Relaxed surfaces of CoPd (P4/nmm)

Miller indices refer to the conventional cell with roughly a = 2.7 Å, c = 7.2 Å. A slab's termination, or an adsorbate's site, needn't be the most stable one. Unless it was free, the lattice is the bulk crystal's, which may come from another functional.

A (001) slab (4 Co and 4 Pd atoms, net moment 8.9 μB), relaxed in r2SCAN:
8
Lattice="2.6597 0 0 0 2.6597 0 0 0 26.8179" pbc="T T F"
Pd 1.995 1.995 7.147
Co 0.665 0.665 8.95
Co 1.995 1.995 10.531
Pd 0.665 0.665 12.353
Pd 1.995 1.995 14.465
Co 0.665 0.665 16.286
Co 1.995 1.995 17.868
Pd 0.665 0.665 19.671

A (001) slab with O added as an adsorbate (32 Co, 1 O and 32 Pd atoms, net moment 71.8 μB), relaxed in r2SCAN with the first 32 atoms held:
65
Lattice="5.3194 5.3194 0 -5.3194 5.3194 0 0 0 26.8179" pbc="T T F"
Pd -0.665 1.995 5.897
Pd 1.995 1.995 5.897
Pd -3.325 4.654 5.897
Pd -0.665 4.654 5.897
Pd 1.995 4.654 5.897
Pd 4.654 4.654 5.897
Pd -0.665 7.314 5.897
Pd 1.995 7.314 5.897
Co 0.665 0.665 7.7
Co -1.995 3.325 7.7
Co 0.665 3.325 7.7
Co 3.325 3.325 7.7
Co -1.995 5.984 7.7
Co 0.665 5.984 7.7
Co 3.325 5.984 7.7
Co 0.665 8.644 7.7
Co -0.665 1.995 9.281
Co 1.995 1.995 9.281
Co -3.325 4.654 9.281
Co -0.665 4.654 9.281
Co 1.995 4.654 9.281
Co 4.654 4.654 9.281
Co -0.665 7.314 9.281
Co 1.995 7.314 9.281
Pd 0.665 0.665 11.103
Pd -1.995 3.325 11.103
Pd 0.665 3.325 11.103
Pd 3.325 3.325 11.103
Pd -1.995 5.984 11.103
Pd 0.665 5.984 11.103
Pd 3.325 5.984 11.103
Pd 0.665 8.644 11.103
Pd -3.325 4.654 13.155
Pd -0.665 4.661 13.219
Pd 1.995 4.654 13.155
Pd -3.318 7.314 13.219
Pd 1.988 7.314 13.219
Pd -0.665 9.967 13.219
Pd -0.665 1.995 13.274
Pd -0.665 7.314 13.313
Co -2.053 3.383 15.023
Co 0.723 3.383 15.023
Co -4.596 5.926 15.023
Co 3.266 5.926 15.023
Co 3.237 3.412 15.062
Co -2.083 5.896 15.062
Co 0.753 5.896 15.062
Co 0.753 8.732 15.062
Co -0.665 1.995 16.432
Co -0.665 7.314 16.437
Co 1.979 1.995 16.622
Co -0.665 4.638 16.622
Co 4.654 4.671 16.622
Co 2.011 7.314 16.622
Co -3.325 4.654 16.687
Co 1.995 4.654 16.687
Pd -1.983 5.996 18.373
Pd 0.653 5.996 18.373
Pd -1.983 8.632 18.373
Pd 0.653 8.632 18.373
Pd -1.997 3.327 18.466
Pd 0.667 3.327 18.466
Pd -4.653 5.982 18.466
Pd 3.323 5.982 18.466
O -0.665 1.995 19.479
